Relaxed point defects in BO3Li2Na (P21/m)

Each is one defect in a periodic cell, named by the atoms that it adds and removes. Nearby atoms may have rearranged, and its site needn't be the most stable one. Unless it was free, the lattice is the bulk crystal's, which may come from another functional.

One O vacancy (B12Li24Na12O35, charge +2), loosely relaxed in r2SCAN:
83
Lattice="-7.6287 3.3111 5.074 0.6971 0 10.1555 7.9773 6.6222 0.0037" pbc="T T T"
Li 0.189 0.839 0.75
B 6.033 5.757 0.714
Li 3.894 4.162 1.415
O 5.033 5.747 1.655
Na 1.839 2.563 2.094
Na -1.673 0.818 2.861
Na -1.462 4.108 2.906
O 3.271 4.125 3.406
O 3.365 7.405 3.424
Li -3.532 2.419 3.586
Li 4.433 5.749 3.604
O 1.227 0.834 3.72
O 0.992 7.401 3.84
O 0.925 4.067 3.911
Li 0.064 5.745 4.282
B 2.331 7.383 4.333
Li 0.041 2.455 4.37
B 2.272 4.105 4.355
O -1.828 2.456 4.487
O -1.85 5.746 4.463
O 6.221 5.82 4.452
O -5.563 4.147 5.681
O 2.496 4.103 5.704
O 2.497 7.375 5.686
B -1.648 2.457 5.845
Li -3.607 4.154 5.841
B -1.661 5.774 5.819
B 6.399 5.843 5.808
Li 0.591 7.403 5.806
Li 0.59 4.116 5.948
O -0.243 9.094 6.237
O -0.313 2.405 6.344
O -0.329 5.792 6.301
Li 4.289 4.199 6.496
Li 4.23 7.425 6.487
O -2.7 2.548 6.736
O -2.713 5.738 6.72
O 5.374 5.825 6.722
Li 0.626 0.837 6.865
Na 2.155 9.021 7.13
Na 2.427 2.612 7.336
Na 2.226 5.789 7.258
Na -1.193 4.185 7.966
Na 6.523 7.405 8.043
Na -0.984 7.53 7.951
O 3.687 4.161 8.504
O 3.692 7.478 8.482
Li -3.145 2.342 8.621
Li -3.039 6.127 8.587
Li 4.747 5.745 8.699
O 1.349 0.833 8.797
O 1.323 4.161 8.919
O 1.335 7.505 8.944
Li 0.402 2.512 9.279
Li 0.448 5.831 9.349
B 2.657 4.181 9.42
B 2.674 7.479 9.415
Li 0.456 9.129 9.426
O -1.515 2.518 9.509
O -1.462 5.842 9.506
O 6.519 5.759 9.519
B -5.683 4.149 9.836
O 2.83 4.199 10.771
O 2.877 7.478 10.766
B -1.301 2.493 10.864
O -5.058 4.144 10.918
Li 0.917 4.163 10.905
B -1.28 5.824 10.866
Li 0.972 7.47 10.987
O 0.043 2.485 11.311
O 0.054 5.82 11.346
O 0.12 9.184 11.37
Li 4.628 7.368 11.589
O -2.311 2.464 11.801
Li -3.254 4.142 11.775
O -2.308 5.812 11.786
Na 2.551 5.792 12.34
Na 2.765 8.962 12.404
Na -0.826 7.425 13.042
O -3.871 4.133 13.655
Li -2.822 5.861 13.714
Li 0.796 9.074 14.374
B -4.978 4.141 14.471

One O vacancy (B12Li24Na12O35, charge -2), loosely relaxed in r2SCAN:
83
Lattice="-7.6287 3.3111 5.074 0.6971 0 10.1555 7.9773 6.6222 0.0037" pbc="T T T"
B 5.941 5.768 0.65
Li 0.234 0.79 1.074
Li 3.894 4.105 1.52
O 4.919 5.795 1.569
Na 1.88 2.492 2.2
Na 1.982 5.691 2.301
Na -1.37 4.115 2.903
Na 6.212 7.391 2.982
O 3.355 4.069 3.386
O 3.403 7.47 3.483
Li -3.566 2.566 3.594
O 0.931 4.063 3.809
Li 4.291 5.657 3.766
O 1.039 7.483 3.878
Li 0.131 2.398 4.177
Li 0.216 5.763 4.254
O -1.871 2.55 4.45
B 2.35 3.563 4.357
O -1.727 5.823 4.377
B 2.365 7.494 4.388
O 6.078 5.613 4.468
Li 0.656 0.798 5.734
Li 0.64 4.084 5.726
O 2.503 4.108 5.71
O -5.472 4.159 5.728
B -1.553 5.8 5.733
O 2.525 7.532 5.748
B -1.653 2.506 5.793
B 6.312 5.749 5.803
Li 0.641 7.47 5.882
O -0.224 5.777 6.23
O -0.364 9.006 6.193
O -0.319 2.458 6.267
Li 4.201 4.118 6.51
Li -3.718 4.199 6.608
O -2.579 5.804 6.641
Li 4.235 7.506 6.61
O -2.669 2.517 6.733
O 5.308 5.847 6.738
Na 2.205 5.762 7.193
Na 2.136 2.515 7.277
Na -5.62 2.616 7.444
Na -1.212 0.864 7.917
Na -1.193 4.111 7.918
Na -1.243 7.425 7.896
O 3.699 4.144 8.507
O -4.206 4.244 8.547
Li -3.184 5.841 8.636
O 3.691 7.476 8.561
Li 4.748 5.81 8.651
Li -3.27 2.566 8.791
O 1.321 0.821 8.98
O 1.341 4.102 8.96
O 1.335 7.368 8.992
Li 0.451 5.749 9.344
Li 0.352 9.022 9.295
Li 0.428 2.445 9.408
B 2.683 4.128 9.431
O 6.475 5.816 9.445
O -1.493 2.474 9.495
B -5.097 4.84 9.517
O -1.433 5.747 9.492
B 2.665 7.431 9.475
O 2.872 4.137 10.781
O -5.108 4.247 10.811
B -1.26 5.782 10.849
O 2.848 7.424 10.835
B -1.314 2.511 10.852
Li 0.986 4.139 10.978
Li 0.966 7.419 10.97
O 0.017 2.544 11.311
O 0.075 5.78 11.333
O 0.033 9.066 11.329
Li -3.396 4.206 11.637
Li 4.58 7.443 11.655
O -2.339 2.51 11.773
O -2.276 5.824 11.772
Na 2.593 9.167 12.301
Na -0.841 7.454 13.016
O -3.953 4.177 13.608
Li -2.824 5.794 13.729
Li 0.779 9.125 14.445
B -4.977 4.157 14.536

One O vacancy (B12Li24Na12O35, charge -1, atomic moments summing to 0.4 μB), loosely relaxed in r2SCAN:
83
Lattice="-7.6287 3.3111 5.074 0.6971 0 10.1555 7.9773 6.6222 0.0037" pbc="T T T"
B 5.965 5.784 0.677
Li 0.271 0.813 0.879
Li 3.886 4.133 1.486
O 4.948 5.788 1.605
Na 1.934 2.478 2.2
Na 1.909 5.755 2.235
Na -1.613 0.801 2.893
Na -1.397 4.122 2.904
O 3.323 4.155 3.411
O 3.374 7.469 3.474
Li -3.517 2.513 3.613
Li 4.381 5.764 3.626
O 0.931 4.211 3.851
O 1.013 7.49 3.884
Li 0.268 2.439 4.265
B 2.283 4.026 4.341
Li 0.115 5.851 4.29
O -1.754 2.49 4.425
O 6.135 5.72 4.435
O -1.796 5.818 4.412
B 2.343 7.479 4.386
O -5.455 4.141 5.713
O 2.483 4.192 5.707
O 2.513 7.495 5.745
B -1.596 2.482 5.78
Li 0.586 4.153 5.845
B -1.625 5.815 5.77
B 6.337 5.772 5.784
Li 0.669 0.809 5.877
Li 0.619 7.492 5.898
O -0.332 9.084 6.217
O -0.275 2.474 6.303
O -0.294 5.826 6.273
Li 4.217 4.152 6.526
Li -3.72 4.142 6.587
Li 4.254 7.464 6.565
O -2.636 2.475 6.69
O -2.648 5.8 6.685
O 5.321 5.806 6.712
Na 2.228 2.489 7.21
Na 2.207 5.799 7.262
Na 2.333 9.162 7.356
Na -1.235 0.841 7.931
Na -1.237 7.431 7.94
Na -1.282 4.119 7.957
O -4.254 4.125 8.529
O 3.694 4.13 8.502
O 3.684 7.435 8.541
Li -3.278 5.809 8.719
Li 4.746 5.79 8.664
Li -3.265 2.49 8.796
O 1.331 4.129 8.947
O 1.344 0.825 8.96
O 1.331 7.389 8.983
Li 0.439 2.469 9.335
Li 0.416 5.763 9.341
Li 0.429 9.052 9.344
B 2.671 4.128 9.42
O -1.473 2.463 9.513
B -5.268 4.466 9.47
O -1.481 5.775 9.504
O 6.477 5.801 9.476
B 2.666 7.416 9.467
O -5.081 4.058 10.801
O 2.86 4.136 10.775
O 2.851 7.404 10.824
B -1.268 2.479 10.866
Li 0.97 4.134 10.947
B -1.294 5.784 10.859
Li 0.953 7.423 10.968
O 0.071 2.503 11.318
O 0.045 5.778 11.34
O 0.047 9.089 11.338
Li -3.366 4.12 11.645
Li 4.593 7.444 11.65
O -2.282 2.466 11.796
O -2.314 5.809 11.777
Na 2.611 9.095 12.355
Na -0.882 7.454 13.015
O -3.924 4.134 13.597
Li -2.85 5.777 13.729
Li 0.771 9.125 14.418
B -4.949 4.14 14.516

One O vacancy (B12Li24Na12O35, charge +1, atomic moments summing to 0.5 μB), loosely relaxed in r2SCAN:
83
Lattice="-7.6287 3.3111 5.074 0.6971 0 10.1555 7.9773 6.6222 0.0037" pbc="T T T"
Li 0.205 0.841 0.727
B 6.026 5.77 0.71
Li 3.894 4.146 1.456
O 5.03 5.75 1.658
Na 1.842 2.511 2.155
Na -1.545 0.823 2.867
Na -1.44 4.087 2.902
O 3.291 4.148 3.43
O 3.36 7.418 3.441
Li -3.513 2.426 3.574
Li 4.452 5.772 3.617
O 1.158 0.838 3.762
O 0.989 7.409 3.846
O 0.935 4.085 3.922
Li 0.069 5.759 4.289
B 2.324 7.413 4.347
Li 0.131 2.386 4.427
B 2.281 4.134 4.368
O -1.792 2.457 4.479
O -1.845 5.753 4.452
O 6.236 5.832 4.467
O -5.553 4.151 5.67
O 2.491 4.157 5.72
O 2.482 7.429 5.703
B -1.647 2.475 5.841
B -1.659 5.786 5.81
B 6.382 5.826 5.826
Li 0.584 7.439 5.814
Li 0.582 4.133 5.948
Li -3.635 4.153 5.921
O -0.253 9.11 6.226
O -0.329 5.814 6.299
O -0.332 2.446 6.38
Li 4.269 4.194 6.509
Li 4.214 7.454 6.51
Li 0.675 0.829 6.636
O -2.722 2.547 6.71
O -2.706 5.743 6.714
O 5.328 5.826 6.712
Na 2.15 9.09 7.208
Na 2.406 2.58 7.294
Na 2.23 5.812 7.273
Na -1.235 4.185 7.963
Na 6.534 7.442 8.018
Na -1.015 7.531 7.983
O 3.696 4.136 8.513
O 3.689 7.454 8.5
Li -3.127 6.004 8.635
Li -3.237 2.437 8.658
Li 4.739 5.754 8.695
O 1.352 0.835 8.802
O 1.332 4.156 8.929
O 1.327 7.494 8.976
Li 0.389 2.502 9.238
B 2.666 4.151 9.428
Li 0.444 5.816 9.356
B 2.671 7.451 9.433
O -1.531 2.521 9.5
O -1.465 5.843 9.505
O 6.501 5.772 9.516
Li 0.521 9.198 9.499
B -5.35 4.123 9.579
O 2.837 4.154 10.781
O 2.875 7.421 10.785
B -1.304 2.483 10.852
O -5.149 4.141 10.884
Li 0.925 4.133 10.903
B -1.284 5.813 10.864
Li 0.964 7.449 10.998
O 0.041 2.474 11.293
O 0.049 5.79 11.353
O 0.078 9.127 11.433
Li 4.63 7.369 11.611
Li -3.32 4.134 11.677
O -2.309 2.454 11.794
O -2.317 5.813 11.774
Na 2.56 5.763 12.351
Na 2.763 8.995 12.365
Na -0.84 7.426 13.045
O -3.879 4.121 13.625
Li -2.829 5.818 13.699
Li 0.778 9.093 14.331
B -4.972 4.14 14.461

One O vacancy (B12Li24Na12O35), loosely relaxed in r2SCAN:
83
Lattice="-7.6287 3.3111 5.074 0.6971 0 10.1555 7.9773 6.6222 0.0037" pbc="T T T"
B 6.007 5.792 0.718
Li 0.259 0.83 0.81
Li 3.891 4.143 1.491
O 4.985 5.79 1.638
Na 1.895 2.478 2.206
Na -1.541 0.822 2.879
Na -1.542 4.133 2.883
O 3.344 7.457 3.449
O 3.337 4.174 3.452
Li -3.551 2.474 3.58
Li 4.427 5.806 3.612
O 1.043 0.832 3.87
O 0.976 4.15 3.887
O 0.982 7.446 3.886
Li 0.117 2.48 4.28
Li 0.084 5.797 4.283
O -1.806 2.484 4.44
B 2.315 4.152 4.373
O -1.825 5.787 4.448
O 6.19 5.8 4.435
B 2.321 7.452 4.368
O -5.473 4.14 5.725
O 2.5 4.158 5.729
O 2.506 7.457 5.724
B -1.63 2.483 5.798
B -1.644 5.794 5.805
B 6.366 5.796 5.792
Li 0.617 0.828 5.882
Li 0.601 4.143 5.896
Li 0.605 7.451 5.89
O -0.295 2.478 6.282
Li -3.661 4.138 6.287
O -0.307 5.801 6.286
O -0.283 9.108 6.273
Li 4.251 4.149 6.552
Li 4.247 7.447 6.565
O -2.665 2.503 6.71
O -2.675 5.775 6.721
O 5.34 5.796 6.709
Na 2.254 2.483 7.269
Na 2.241 5.797 7.281
Na 2.247 9.119 7.285
Na -1.205 0.83 7.96
Na -1.219 4.133 7.961
Na -1.207 7.444 7.962
O 3.689 4.136 8.522
O 3.697 7.417 8.524
Li -3.246 2.462 8.72
Li -3.251 5.815 8.722
Li 4.774 5.781 8.686
O 1.34 0.829 8.958
O 1.327 4.137 8.96
O 1.336 7.438 8.956
Li 0.435 2.481 9.343
Li 0.432 5.792 9.348
Li 0.476 9.109 9.35
B -5.221 4.14 9.414
B 2.666 4.137 9.442
B 2.674 7.438 9.444
O -1.473 2.48 9.515
O -1.477 5.794 9.515
O 6.523 5.789 9.517
O -5.117 4.143 10.784
O 2.849 4.134 10.798
O 2.858 7.436 10.8
B -1.282 2.48 10.87
B -1.284 5.795 10.87
Li 0.949 4.137 10.958
Li 0.957 7.443 10.956
O 0.057 2.48 11.348
O 0.054 5.792 11.353
O 0.073 9.104 11.354
Li -3.376 4.14 11.602
Li 4.599 7.44 11.634
O -2.299 2.479 11.795
O -2.3 5.8 11.796
Na 2.602 9.109 12.342
Na 2.591 5.794 12.358
Na -0.843 7.447 13.037
O -3.922 4.138 13.615
Li -2.86 5.805 13.732
Li 0.795 9.106 14.425
B -4.957 4.139 14.521
